Relaxed point defects in Ga10Si2O19 (Cmc21)

Each is one defect in a periodic cell, named by the atoms that it adds and removes. Nearby atoms may have rearranged, and its site needn't be the most stable one. Unless it was free, the lattice is the bulk crystal's, which may come from another functional.

One interstitial Ga atom (Ga41O76Si8, charge +3), loosely relaxed in r2SCAN:
125
Lattice="6.1178 0 7.7963 -6.1178 0 7.7963 3.0589 -15.3465 0" pbc="T T T"
O 3.084 -12.83 0.694
O 0.046 -0.63 1.136
Ga 1.562 -9.495 1.494
O 0.082 -3.022 2.133
O 3.128 -10.531 2.209
Ga 3.111 -12.325 2.518
Si 3.049 -7.411 2.936
Ga 3.051 -4.422 2.951
O 1.617 -8.262 3.068
O -1.576 -1.108 3.138
O 4.732 -13.036 3.166
O 1.728 -0.953 3.208
O 1.557 -12.662 3.383
Si 0.021 -3.718 3.593
O 1.364 -4.659 3.792
O -1.344 -4.624 3.774
Ga 0.015 -0.769 3.875
Ga -0.008 -8.666 3.971
Ga -3.062 -1.062 4.204
O 3.052 -6.585 4.433
O 0 -14.644 4.604
O 3.095 -14.501 4.636
Ga 3.06 -1.304 4.559
O 6.115 -14.744 4.719
O 0.073 -2.499 4.75
O -3.059 -2.744 4.901
O -0.008 -7.044 4.978
Ga 1.493 -13.537 5.097
O 3.055 -2.926 5.171
Ga 4.589 -13.484 5.265
Ga 1.493 -5.859 5.425
Ga 4.621 -5.855 5.419
Ga -1.502 -5.849 5.403
O 6.116 -12.321 5.597
O 0 -12.409 5.746
O -0.011 -9.342 5.783
O 6.125 -9.325 5.792
O 3.128 -12.265 5.89
O -0.014 -4.835 6.156
O 3.056 -5.16 6.644
O -3.062 -5.095 6.558
Ga -3.061 -3.199 6.645
Ga -0.026 -3.064 6.554
O -1.538 -14.503 6.776
O 1.534 -14.505 6.778
Si -0.011 -7.942 6.766
Si 6.125 -7.948 6.808
O 4.62 -14.503 6.877
O 7.614 -14.499 6.872
Ga -0.001 -10.984 6.88
Ga 6.12 -10.991 6.866
O -1.461 -7.118 6.936
O 1.442 -7.135 6.939
O 4.678 -7.127 6.932
Ga 3.056 -3.314 6.99
Si -3.075 -11.584 7.362
Si 3.074 -11.583 7.364
O -4.582 -2.489 7.413
O -1.54 -2.49 7.416
O 1.445 -2.536 7.454
O 4.665 -2.536 7.453
O 4.422 -10.681 7.646
O 7.815 -10.678 7.646
O -1.758 -10.63 7.565
O 1.755 -10.629 7.562
Ga -0.002 -14.092 7.653
Ga -3.045 -14.609 7.759
Ga 3.042 -14.61 7.759
Ga 6.119 -14.346 7.949
Ga -3.067 -6.693 7.859
Ga 3.066 -6.708 7.876
O -0.009 -8.757 8.276
O 6.122 -8.74 8.308
O 3.032 -12.831 8.491
O 0 -12.445 8.492
O 6.12 -12.631 8.595
O 3.056 -0.617 8.749
O -3.085 -8.294 8.867
O 3.082 -8.311 8.857
O -0.054 -0.627 8.939
O -3.07 -0.143 8.929
Ga -1.583 -9.437 9.238
Ga 1.576 -9.438 9.232
Ga -4.61 -1.851 9.222
Ga -1.514 -1.853 9.224
Ga 1.566 -1.756 9.183
Ga 4.543 -1.756 9.182
Ga 4.553 -9.499 9.288
O 3.055 -3.102 9.463
O -3.064 -2.947 9.647
O -3.075 -6.031 9.71
O 3.071 -6.038 9.728
O -0.089 -3.021 9.928
O 2.983 -10.534 10.003
Ga 3.003 -12.326 10.316
Ga 0 -11.986 10.261
Ga 6.115 -12.15 10.353
O -0.005 -10.177 10.381
O 6.114 -10.245 10.351
Ga -0.018 -14.774 10.62
Si 3.061 -7.406 10.733
O -1.611 -8.216 10.832
O 1.608 -8.222 10.828
Ga 3.054 -4.377 10.76
O 4.488 -8.268 10.865
O 1.571 -1.112 10.937
O 1.383 -13.03 10.967
O -1.737 -0.95 11
O 4.557 -12.663 11.179
Si -0.031 -3.718 11.389
O -1.377 -4.656 11.583
O 1.336 -4.622 11.568
Ga -0.023 -0.768 11.666
Ga 0 -8.616 11.767
O 3.058 -6.576 12.224
O 3.021 -14.501 12.428
O -0.084 -2.498 12.543
O 0.002 -7.018 12.756
Ga 4.624 -13.538 12.891
Ga 1.53 -13.48 13.053
Ga 1.492 -5.848 13.2
O 2.988 -12.264 13.684
O 0.006 -4.827 13.949
Ga 0.02 -3.059 14.349
O 1.451 -7.111 14.726

One interstitial Ga atom (Ga41O76Si8, charge +1), loosely relaxed in r2SCAN:
125
Lattice="6.1178 0 7.7963 -6.1178 0 7.7963 3.0589 -15.3465 0" pbc="T T T"
O 3.06 -12.788 0.797
O 0.039 -0.674 1.078
Ga 1.538 -9.467 1.478
O 0.078 -3.05 2.073
O 3.039 -10.456 2.214
Ga 3.042 -12.218 2.623
Si 3.042 -7.435 2.889
O 1.589 -8.237 3.047
Ga 3.043 -4.464 2.956
O -1.581 -1.083 3.1
O 1.724 -0.955 3.127
O 1.516 -12.705 3.438
O 4.588 -12.605 3.478
Si 0.025 -3.726 3.535
O -1.335 -4.635 3.742
O 1.346 -4.689 3.768
Ga 0.025 -0.737 3.805
Ga -0.021 -8.701 3.975
O 3.044 -6.6 4.4
Ga 3.042 -1.236 4.505
O 6.103 -14.712 4.645
O -0.012 -14.695 4.717
O 3.054 -14.535 4.698
O 0.078 -2.499 4.677
O -3.078 -2.787 4.803
O -0.016 -7.065 4.954
O 3.045 -2.886 5.085
Ga 1.454 -13.534 5.202
Ga 4.572 -13.466 5.247
Ga -1.502 -5.866 5.368
Ga 1.481 -5.892 5.389
Ga 4.617 -5.9 5.373
O -0.013 -12.32 5.658
O 6.106 -12.388 5.753
O 6.116 -9.361 5.794
O -0.021 -9.348 5.797
O 3.08 -12.28 5.975
O 0 -4.862 6.117
O -3.073 -5.121 6.504
Ga 0.004 -3.085 6.471
O 3.051 -5.158 6.592
Ga -3.074 -3.221 6.57
Si -0.016 -7.957 6.768
Si 6.113 -7.955 6.765
O 4.588 -14.475 6.896
O 7.618 -14.478 6.892
O -1.499 -14.39 6.927
O 1.474 -14.388 6.931
Ga 6.105 -11.013 6.915
O -1.467 -7.118 6.911
O 1.441 -7.138 6.917
O 4.655 -7.144 6.905
Ga 3.045 -3.303 6.888
Ga -0.011 -11.045 6.955
O -4.631 -2.624 7.325
O -1.518 -2.621 7.326
Si -3.085 -11.578 7.425
Si 3.06 -11.566 7.426
O 1.455 -2.555 7.406
O 4.638 -2.561 7.407
O -1.798 -10.58 7.59
O 1.774 -10.567 7.588
O 4.415 -10.655 7.666
O 7.796 -10.666 7.663
Ga -3.058 -14.56 7.807
Ga 3.031 -14.55 7.819
Ga -3.069 -6.692 7.836
Ga 6.105 -14.306 7.931
Ga 3.052 -6.67 7.863
Ga -0.015 -14.209 7.994
O -0.019 -8.715 8.293
O 6.112 -8.71 8.295
O -0.01 -12.318 8.472
O 3.032 -12.775 8.597
O -3.074 -0.747 8.615
O 6.105 -12.618 8.654
O 3.047 -0.608 8.7
O -3.083 -8.278 8.866
O 3.059 -8.249 8.874
O -0.067 -0.671 8.877
Ga -4.563 -1.908 9.112
Ga -1.584 -1.905 9.111
Ga 1.558 -1.745 9.138
Ga 4.536 -1.747 9.137
Ga 1.551 -9.445 9.249
Ga -1.579 -9.47 9.251
Ga 4.553 -9.445 9.276
O 3.045 -3.063 9.473
O -3.074 -3.086 9.602
O -3.075 -6.046 9.689
O 3.054 -5.984 9.711
O -0.106 -3.048 9.866
O 3.049 -10.436 10.008
Ga -0.012 -12.128 10.319
Ga -0.012 -14.843 10.376
Ga 3.046 -12.196 10.422
Ga 6.103 -12.147 10.417
O -0.009 -10.207 10.363
O 6.098 -10.23 10.37
Si 3.051 -7.386 10.679
O -1.623 -8.235 10.833
O 1.599 -8.209 10.822
O 4.502 -8.212 10.836
Ga 3.046 -4.315 10.788
O 1.556 -1.081 10.896
O -1.752 -0.956 10.926
O 4.568 -12.7 11.233
O 1.505 -12.606 11.275
Si -0.052 -3.729 11.327
O 1.307 -4.642 11.532
O -1.373 -4.693 11.56
Ga -0.051 -0.742 11.602
Ga -0.003 -8.705 11.743
Ga 3.046 -1.062 11.958
O 3.049 -6.576 12.189
O 3.038 -14.541 12.497
O -0.105 -2.506 12.473
O -0.001 -7.082 12.745
Ga 1.521 -13.469 13.041
Ga 4.637 -13.534 12.992
Ga 1.481 -5.872 13.158
O 3.014 -12.285 13.767
O -0.024 -4.872 13.905
Ga -0.032 -3.096 14.267
O 1.447 -7.125 14.7

One interstitial Ga atom (Ga41O76Si8, charge +2, atomic moments summing to 0.7 μB), loosely relaxed in r2SCAN:
125
Lattice="6.1178 0 7.7963 -6.1178 0 7.7963 3.0589 -15.3465 0" pbc="T T T"
O 3.067 -12.809 0.774
O 0.053 -0.643 1.129
Ga 1.553 -9.466 1.475
O 0.091 -3.042 2.091
O 3.064 -10.465 2.207
Ga 3.057 -12.23 2.597
Si 3.05 -7.417 2.911
Ga 3.052 -4.444 2.954
O 1.604 -8.235 3.05
O -1.576 -1.108 3.119
O 1.737 -0.985 3.175
O 1.524 -12.676 3.428
O 4.611 -12.702 3.414
Si 0.029 -3.725 3.555
O -1.333 -4.633 3.75
O 1.36 -4.676 3.778
Ga 0.027 -0.756 3.833
Ga -0.008 -8.683 3.968
Ga -3.06 -1.067 4.186
O 3.054 -6.586 4.417
Ga 3.058 -1.264 4.567
O -0.003 -14.679 4.681
O 6.115 -14.728 4.663
O 3.077 -14.527 4.67
O 0.078 -2.507 4.706
O -3.064 -2.777 4.839
O -0.006 -7.059 4.965
O 3.055 -2.91 5.143
Ga 1.48 -13.54 5.158
Ga 4.578 -13.459 5.245
Ga -1.496 -5.862 5.377
Ga 1.491 -5.873 5.406
Ga 4.623 -5.868 5.401
O -0.003 -12.376 5.72
O 6.115 -12.363 5.709
O -0.011 -9.354 5.793
O 6.123 -9.343 5.789
O 3.085 -12.285 5.953
O -0.003 -4.85 6.135
O -3.061 -5.11 6.529
Ga -0.002 -3.073 6.503
O 3.057 -5.156 6.628
Ga -3.061 -3.219 6.595
Si -0.007 -7.95 6.765
Si 6.122 -7.948 6.777
O -1.532 -14.469 6.858
O 1.524 -14.468 6.858
O 4.613 -14.483 6.879
O 7.618 -14.482 6.878
Ga -0.001 -11.021 6.917
Ga 6.118 -11.003 6.903
O -1.458 -7.12 6.915
O 1.447 -7.136 6.922
O 4.669 -7.131 6.918
Ga 3.059 -3.309 6.959
Si -3.068 -11.59 7.413
Si 3.064 -11.585 7.412
O -4.596 -2.545 7.352
O -1.525 -2.549 7.354
O 1.451 -2.532 7.423
O 4.666 -2.532 7.424
O 4.41 -10.663 7.648
O 7.823 -10.666 7.648
O -1.747 -10.634 7.612
O 1.743 -10.627 7.607
Ga -3.064 -14.576 7.799
Ga 3.058 -14.573 7.798
Ga -0.004 -14.208 7.803
Ga -3.06 -6.689 7.842
Ga 6.116 -14.315 7.935
Ga 3.061 -6.684 7.87
O -0.009 -8.727 8.285
O 6.12 -8.725 8.292
O 0 -12.475 8.528
O 3.045 -12.805 8.568
O 6.117 -12.611 8.625
O 3.06 -0.603 8.724
O -3.061 -0.546 8.755
O -3.072 -8.279 8.858
O 3.068 -8.274 8.86
O -0.057 -0.643 8.92
Ga 1.564 -9.439 9.249
Ga -4.578 -1.891 9.153
Ga -1.543 -1.892 9.155
Ga 1.569 -1.742 9.154
Ga 4.547 -1.746 9.156
Ga 4.556 -9.461 9.273
Ga -1.573 -9.446 9.25
O 3.057 -3.089 9.449
O -3.062 -3.04 9.601
O -3.067 -6.036 9.697
O 3.063 -6.007 9.72
O -0.091 -3.04 9.885
O 3.041 -10.461 10
Ga -0.006 -12.07 10.334
Ga 3.049 -12.227 10.391
Ga 6.113 -12.138 10.385
O -0.005 -10.197 10.355
O 6.112 -10.228 10.356
Ga -0.002 -14.904 10.469
Si 3.06 -7.392 10.703
O -1.613 -8.221 10.835
O 1.607 -8.213 10.829
O 4.505 -8.227 10.843
Ga 3.054 -4.338 10.772
O 1.574 -1.107 10.914
O -1.74 -0.985 10.971
O 1.496 -12.703 11.21
O 4.582 -12.675 11.222
Si -0.036 -3.724 11.349
O 1.325 -4.635 11.543
O -1.37 -4.671 11.571
Ga -0.028 -0.752 11.623
Ga 0 -8.66 11.754
O 3.057 -6.577 12.206
O 3.036 -14.526 12.464
O -0.084 -2.503 12.498
O 0.001 -7.048 12.752
Ga 1.534 -13.459 13.042
Ga 4.632 -13.539 12.953
Ga 1.492 -5.862 13.174
O 3.026 -12.287 13.749
O -0.001 -4.846 13.929
Ga 0.003 -3.07 14.296
O 1.454 -7.118 14.709

One interstitial Si atom (Ga40O76Si9, charge +4), loosely relaxed in r2SCAN:
125
Lattice="6.1178 0 7.7963 -6.1178 0 7.7963 3.0589 -15.3465 0" pbc="T T T"
O 3.062 -12.865 0.634
O 0.049 -0.726 0.959
Ga 1.39 -2.019 1.377
Ga 1.564 -9.51 1.496
O 3.132 -10.561 2.206
O 0.022 -3.052 2.178
Ga 3.056 -12.35 2.436
Si 3.045 -7.422 2.915
Ga 3.034 -4.463 2.944
O 4.719 -13.157 2.986
O 1.624 -8.277 3.06
O -1.54 -0.988 3.089
O 1.597 -0.83 3.098
O 1.597 -12.69 3.433
Si 0.002 -3.765 3.64
O -1.349 -4.668 3.797
O 1.359 -4.672 3.793
Ga 0.005 -8.678 3.969
Ga -0.054 -0.811 4.038
O 3.051 -6.58 4.399
Ga 3.185 -1.29 4.419
O 6.045 -14.721 4.451
O 0.052 -14.666 4.658
O 3.145 -14.498 4.699
O -3.014 -2.736 4.846
O 0.054 -2.523 4.784
O 0.006 -7.061 4.979
O 2.948 -2.852 5.104
Ga 1.504 -13.527 5.169
Ga -1.508 -5.897 5.397
Ga 1.5 -5.884 5.424
Ga 4.627 -5.888 5.385
Ga 4.538 -13.475 5.479
O 6.055 -12.357 5.61
O 0.016 -12.408 5.809
O 0 -9.343 5.78
O 6.122 -9.311 5.786
O 3.115 -12.27 5.967
O -0.016 -4.853 6.125
O -3.06 -5.121 6.518
O 3.054 -5.164 6.584
Ga -3.05 -3.236 6.578
Ga -0.024 -3.117 6.611
O -1.476 -14.473 6.828
O 7.559 -14.511 6.764
Ga 6.114 -10.953 6.817
Si 6.12 -7.958 6.828
Si -0.001 -7.948 6.768
O 1.516 -14.467 6.881
Ga 0.001 -10.928 6.91
O -1.455 -7.132 6.941
O 4.684 -7.126 6.914
Ga 3.055 -3.315 6.886
O 4.605 -14.554 6.975
O 1.443 -7.133 6.957
Si -3.094 -11.574 7.337
Si 3.084 -11.559 7.435
O -4.573 -2.574 7.38
O -1.56 -2.554 7.443
O 4.656 -2.634 7.447
O -1.806 -10.597 7.534
O 1.466 -2.621 7.479
O 1.807 -10.559 7.553
Ga 0.004 -13.876 7.719
O 4.466 -10.703 7.676
O 7.781 -10.699 7.65
Ga -3.076 -6.727 7.838
Ga 3.01 -14.597 7.886
Ga 3.077 -6.684 7.871
Ga 6.155 -14.366 7.988
O -0.007 -8.793 8.264
O 6.128 -8.731 8.319
O 0.02 -12.207 8.49
O 3.028 -12.804 8.573
O 6.166 -12.688 8.66
O 3.092 -0.672 8.686
O -3.096 -8.322 8.845
O 3.111 -8.279 8.853
O -0.053 -0.727 8.906
Ga -1.586 -9.458 9.232
Ga 1.598 -9.409 9.213
Ga 1.607 -1.788 9.176
Ga 4.543 -1.793 9.175
O 0 -14.907 9.285
Ga 4.58 -9.478 9.293
Ga -1.437 -2.014 9.27
O 3.082 -3.06 9.562
O -3.091 -6.041 9.679
O 3.086 -6.019 9.72
O -3.121 -2.918 9.691
O -0.012 -3.118 9.911
O 3.033 -10.477 9.984
Ga 0.09 -11.963 10.29
Ga 3.083 -12.231 10.398
Ga 6.157 -12.158 10.394
O 6.136 -10.26 10.363
O -0.042 -10.162 10.427
Si -0.692 -14.689 10.685
Si 3.079 -7.41 10.702
O -1.621 -8.214 10.802
O 1.615 -8.219 10.792
Ga 3.06 -4.383 10.786
O 4.52 -8.255 10.85
O -1.662 -1.077 10.937
O 1.592 -1.026 10.885
O 1.49 -12.755 11.143
O 4.615 -12.67 11.231
Si -0.007 -3.754 11.402
O 1.355 -4.653 11.584
O -1.395 -4.629 11.58
Ga 0.001 -0.76 11.631
Ga 0.001 -8.613 11.732
Ga 3.072 -1.053 11.94
O 3.064 -6.621 12.212
O 3.043 -14.526 12.465
O -0.029 -2.504 12.527
O -0.001 -7.009 12.683
Ga 4.671 -13.576 12.911
Ga 1.562 -13.405 12.987
Ga 1.496 -5.887 13.167
O 2.974 -12.243 13.663
O 0.004 -4.854 13.902
Ga 0.012 -3.099 14.317
O 1.44 -7.121 14.705
Ga 3.044 -14.648 15.431

One interstitial Si atom (Ga40O76Si9, charge +3, atomic moments summing to 0.8 μB), loosely relaxed in r2SCAN:
125
Lattice="6.1178 0 7.7963 -6.1178 0 7.7963 3.0589 -15.3465 0" pbc="T T T"
O 3.054 -12.841 0.761
O 0.002 -0.79 0.907
Ga 1.366 -2.075 1.339
Ga 1.54 -9.459 1.472
O 0.009 -3.155 2.073
O 3.048 -10.475 2.177
Ga 3.04 -12.239 2.589
Si 3.032 -7.389 2.888
O 1.588 -8.221 3.044
Ga 3.045 -4.362 3.026
O 1.666 -1.008 2.958
O -1.517 -1.049 3.056
O 4.591 -12.705 3.408
O 1.53 -12.616 3.51
Si -0.002 -3.787 3.567
O -1.353 -4.684 3.768
O 1.343 -4.699 3.776
Ga 0.066 -0.805 3.878
Ga -0.01 -8.699 3.957
Ga -2.995 -1.052 4.153
O 6.087 -14.699 4.434
O 3.045 -6.585 4.409
O 0.001 -14.658 4.626
O 3.083 -14.562 4.666
O 0.064 -2.532 4.679
O -2.951 -2.742 4.838
O -0.02 -7.079 4.981
O 2.999 -2.893 5.011
Ga 1.498 -13.577 5.185
Ga 4.552 -13.463 5.228
Ga 3.892 -1.313 5.285
Ga -1.512 -5.893 5.394
Ga 1.481 -5.917 5.405
Ga 4.62 -5.9 5.379
O 6.093 -12.406 5.724
O -0.027 -9.366 5.778
O 6.119 -9.33 5.776
O -0.002 -12.477 5.947
O 3.081 -12.324 5.974
O -0.018 -4.851 6.127
O -3.056 -5.095 6.528
Ga -0.023 -3.078 6.478
O 3.033 -5.211 6.591
Ga -3.043 -3.213 6.567
O 7.595 -14.501 6.797
Ga 6.103 -10.97 6.839
Si -0.028 -7.964 6.757
Si 6.125 -7.942 6.777
Ga 2.984 -3.392 6.813
O -1.495 -14.505 6.872
O 1.486 -14.523 6.898
O 4.579 -14.523 6.87
O 1.423 -7.153 6.94
O -1.469 -7.121 6.941
O 4.67 -7.132 6.908
Ga -0.017 -10.935 6.98
O -4.586 -2.557 7.322
O 4.586 -2.58 7.319
Si -3.102 -11.595 7.409
Si 3.072 -11.589 7.42
O 1.438 -2.577 7.414
O -1.523 -2.475 7.355
O 7.774 -10.7 7.647
O -1.832 -10.586 7.561
O 1.795 -10.585 7.575
Ga -3.068 -14.601 7.744
Ga -0.009 -13.83 7.738
O 4.438 -10.7 7.659
Ga 3.025 -14.584 7.834
Ga 6.099 -14.317 7.901
Ga -3.074 -6.654 7.868
Ga 3.056 -6.715 7.863
O -0.025 -8.806 8.251
O 6.117 -8.722 8.285
O 3.025 -12.815 8.589
O -0.028 -12.191 8.586
O 6.12 -12.684 8.684
O 3.052 -0.623 8.667
O 3.075 -8.281 8.86
O -3.098 -8.245 8.873
Ga 1.643 -1.809 9.131
Ga 4.508 -1.767 9.112
O -0.058 -0.636 9.065
Ga -1.603 -9.441 9.249
Ga -1.442 -2.08 9.184
O 0.102 -14.824 9.317
Ga 4.563 -9.467 9.269
Ga 1.566 -9.449 9.251
O 3.094 -3.103 9.459
O -3.085 -3.002 9.535
O -3.085 -5.974 9.711
O 3.058 -6.015 9.71
O -0.038 -3.122 9.874
O 3.047 -10.456 9.994
Ga 3.063 -12.207 10.413
Ga 6.123 -12.148 10.413
Ga -0.027 -12.014 10.413
O 6.112 -10.234 10.35
O -0.022 -10.143 10.413
Si 3.063 -7.405 10.697
O -1.627 -8.187 10.811
O 1.603 -8.199 10.808
O 4.51 -8.228 10.837
Ga 3.068 -4.376 10.755
Si -3.122 -0.06 10.763
O 1.632 -1.221 10.904
O -1.807 -1.091 10.932
O 1.493 -12.643 11.212
O 4.589 -12.608 11.297
Ga 0.008 -0.591 11.261
Si -0.014 -3.729 11.385
O -1.356 -4.67 11.557
O 1.364 -4.599 11.585
Ga -0.012 -8.644 11.729
O 3.051 -6.595 12.208
O 3.024 -14.522 12.347
O -0.123 -2.453 12.462
O 0.007 -7.045 12.741
Ga 4.626 -13.576 12.964
Ga 1.541 -13.41 12.981
Ga 1.498 -5.87 13.175
O 3.013 -12.329 13.753
O -0.007 -4.84 13.901
Ga 0.005 -3.069 14.254
O 1.449 -7.097 14.715

O in place of one Ga atom (Ga39O77Si8, charge +1), loosely relaxed in r2SCAN:
124
Lattice="6.1178 0 7.7963 -6.1178 0 7.7963 3.0589 -15.3465 0" pbc="T T T"
O 3.053 -12.784 0.794
O -0.067 -0.688 0.896
Ga 1.542 -9.446 1.457
O 0.029 -3.028 2.138
O 3.045 -10.424 2.182
Ga 3.038 -12.194 2.603
O 1.603 -8.232 3.018
Si 3.061 -7.431 2.955
O -1.56 -0.974 3.082
O 1.572 -1.038 3.068
O 1.527 -12.663 3.454
O 4.555 -12.603 3.467
Si -0.03 -3.706 3.606
O -1.415 -4.607 3.792
Ga -0.01 -8.695 3.938
O 1.2 -4.723 3.858
Ga 0.004 -0.773 3.943
Ga 3.057 -0.964 4.153
O 3.058 -6.66 4.428
O 6.113 -14.574 4.625
O -0.001 -14.642 4.716
O 3.067 -14.532 4.755
O -0.035 -2.512 4.796
O -0.001 -7.089 4.95
O -3.061 -2.619 4.966
O 3.07 -2.542 4.997
Ga 1.481 -13.523 5.216
Ga 4.632 -13.474 5.189
Ga -1.503 -5.885 5.325
Ga 1.513 -5.857 5.349
Ga 4.599 -5.86 5.354
O -0.004 -12.335 5.708
O 6.114 -12.285 5.685
O 6.098 -9.362 5.789
O 0.01 -9.349 5.776
O 3.019 -12.273 5.976
O -0.037 -4.902 6.143
O -3.065 -5.129 6.487
O 3.055 -5.101 6.5
Ga -3.059 -3.215 6.648
Ga -0.011 -3.143 6.584
Si 0.011 -7.937 6.737
Si 6.1 -7.945 6.735
Ga 3.059 -3.187 6.655
O -1.491 -14.483 6.917
O 1.484 -14.478 6.919
O 4.637 -14.364 6.884
O 7.591 -14.367 6.883
Ga -0.001 -10.983 6.865
Ga 6.112 -11.005 6.928
O -1.464 -7.151 6.863
O 1.458 -7.111 6.896
O 4.655 -7.116 6.906
Si -3.048 -11.581 7.426
Si 3.04 -11.587 7.43
O 1.491 -2.714 7.475
O 4.625 -2.714 7.481
O 4.376 -10.641 7.639
O 7.851 -10.631 7.631
O -4.6 -2.784 7.551
O -1.52 -2.787 7.554
Ga -3.083 -14.509 7.738
Ga 3.076 -14.508 7.742
O -1.692 -10.661 7.663
O 1.685 -10.669 7.668
Ga -3.058 -6.705 7.739
Ga 3.055 -6.646 7.825
Ga 6.115 -14.281 7.949
Ga -0.005 -14.437 7.981
O -0.003 -8.7 8.27
O 6.11 -8.721 8.269
O 3.056 -12.789 8.595
O 3.058 -0.615 8.646
O -0.008 -12.753 8.717
O 6.118 -12.567 8.652
O -3.059 -0.846 8.668
O 0.067 -0.692 8.685
O -3.054 -8.233 8.847
O 3.044 -8.245 8.855
Ga -4.709 -1.717 9.128
Ga -1.409 -1.715 9.129
Ga 1.605 -1.759 9.151
Ga 4.51 -1.759 9.154
Ga -1.542 -9.455 9.26
Ga 1.547 -9.457 9.259
Ga 4.547 -9.448 9.251
O -3.052 -6.105 9.64
O 3.055 -2.972 9.639
O 3.046 -6.001 9.676
O -3.057 -3.577 9.756
O -0.034 -3.029 9.935
O 3.061 -10.438 9.999
O -0.003 -10.236 10.342
Ga -0.005 -12.166 10.429
Ga 3.069 -12.205 10.406
Ga 6.111 -12.132 10.426
O 6.108 -10.214 10.362
O -3.056 -4.52 10.517
Si 3.047 -7.415 10.644
Ga 3.053 -4.38 10.725
O -1.608 -8.249 10.829
O 1.587 -8.226 10.81
O 4.515 -8.208 10.797
O -1.574 -1.034 10.864
O 1.556 -0.972 10.877
O 4.584 -12.68 11.248
O 1.549 -12.617 11.262
Si 0.024 -3.706 11.404
O 1.407 -4.607 11.596
O -1.205 -4.725 11.656
Ga -0.005 -0.776 11.744
Ga 0 -8.716 11.753
Ga 3.057 -1.005 11.929
O 3.051 -6.626 12.163
O 3.046 -14.536 12.558
O 0.032 -2.513 12.594
O -0.006 -7.096 12.756
Ga 1.478 -13.477 12.985
Ga 4.634 -13.525 13.012
Ga 1.49 -5.89 13.13
O 3.09 -12.272 13.77
O 0.026 -4.904 13.946
Ga 0.007 -3.143 14.383
O 1.454 -7.154 14.674

O in place of one Ga atom (Ga39O77Si8, charge -1), loosely relaxed in r2SCAN:
124
Lattice="6.1178 0 7.7963 -6.1178 0 7.7963 3.0589 -15.3465 0" pbc="T T T"
O 3.053 -12.843 0.82
O 0.002 -0.803 0.854
Ga 1.569 -9.482 1.507
O 0.006 -3.078 2.11
O 3.049 -10.478 2.273
Ga 3.052 -12.261 2.62
Si 3.071 -7.408 2.919
O 1.588 -8.218 3.028
O -1.53 -0.958 3.048
O 1.554 -0.882 2.993
Ga 3.097 -4.287 3.109
O 1.52 -12.72 3.444
O 4.584 -12.689 3.46
Si 0.015 -3.751 3.57
O 1.348 -4.701 3.779
Ga -0.041 -8.688 3.926
O -1.329 -4.665 3.88
Ga 0.022 -0.792 3.924
Ga 3.073 -0.94 4.009
O 3.069 -6.698 4.427
O 0.002 -14.692 4.74
O 6.141 -14.614 4.698
O 3.062 -2.635 4.702
O 0.051 -2.549 4.745
O 3.074 -14.576 4.801
O -3.026 -2.7 4.826
O -0.005 -7.118 5.022
Ga 1.485 -13.551 5.209
Ga 4.646 -13.511 5.224
Ga 1.585 -5.868 5.41
Ga -1.468 -5.842 5.489
Ga 4.563 -5.955 5.585
O -0.005 -12.341 5.661
O 6.124 -12.295 5.695
O -0.159 -9.422 5.771
O 6.259 -9.354 5.774
O 3.059 -12.273 5.931
O 3.04 -4.975 6.24
O 0.068 -4.932 6.218
Ga 3.07 -3.158 6.453
O -3.036 -5.077 6.57
Ga -3.044 -3.164 6.578
Ga 0.051 -3.142 6.563
Si -0.107 -8.047 6.749
Si 6.169 -7.953 6.761
O 1.499 -7.396 6.758
O -1.492 -14.362 6.932
O 1.506 -14.356 6.942
O 4.642 -14.366 6.93
O 7.608 -14.345 6.93
Ga -0.036 -11.083 6.927
Ga 6.134 -10.973 6.912
O 4.736 -7.257 6.919
O -1.451 -7.11 7.003
O 4.565 -2.591 7.347
Si 3.052 -11.601 7.392
O -1.484 -2.683 7.387
O -4.595 -2.65 7.377
O 1.571 -2.595 7.35
Si -3.062 -11.642 7.45
O 1.671 -10.728 7.638
O 4.378 -10.63 7.588
O -1.721 -10.711 7.713
O 7.856 -10.69 7.692
Ga -3.062 -14.604 7.759
Ga 3.076 -14.578 7.776
Ga -3.062 -6.635 7.93
Ga 0.003 -14.349 7.98
Ga 6.125 -14.277 7.994
O 2.228 -7.153 8.036
O -0.04 -8.776 8.274
O 6.168 -8.813 8.267
O 2.818 -8.386 8.42
O 3.081 -12.788 8.582
O -3.042 -0.7 8.603
O -0.004 -12.643 8.7
O 6.099 -12.56 8.684
O 0.023 -0.789 8.654
O 3.072 -0.605 8.689
O -3.053 -8.281 8.893
Ga 4.537 -9.329 9.134
Ga -4.537 -1.824 9.129
Ga -1.545 -1.826 9.131
Ga 1.601 -1.793 9.125
Ga 4.538 -1.798 9.124
Ga -1.578 -9.487 9.309
Ga 1.51 -9.493 9.271
O -3.045 -3.016 9.625
O 3.07 -2.974 9.656
O -3.037 -5.994 9.757
O 3.099 -10.383 9.912
O 0.005 -3.073 9.924
O 3.048 -5.997 10.023
Ga 3.086 -12.16 10.366
Ga 6.11 -12.101 10.449
O 0.018 -10.23 10.38
O 6.095 -10.198 10.4
Ga 0.009 -12.155 10.453
O 4.459 -8.186 10.731
O -1.581 -8.244 10.833
O 1.68 -8.246 10.82
Ga 3.066 -4.328 10.832
O 1.556 -0.952 10.843
O -1.534 -0.871 10.784
Si 3.05 -7.299 10.941
O 4.571 -12.676 11.243
O 1.581 -12.601 11.259
Si 0 -3.746 11.393
O -1.324 -4.693 11.622
O 1.368 -4.629 11.691
Ga 0.001 -0.779 11.711
Ga 0.046 -8.642 11.764
Ga 3.07 -1.028 11.856
O 3.088 -6.753 12.491
O -0.028 -2.518 12.547
O 3.057 -14.565 12.596
O 0.075 -7.04 12.735
Ga 1.502 -13.486 13.011
Ga 4.638 -13.545 12.995
Ga 1.484 -5.832 13.28
O 3.071 -12.261 13.765
O -0.016 -4.887 14.022
Ga -0.019 -3.115 14.361
O 1.48 -7.106 14.792
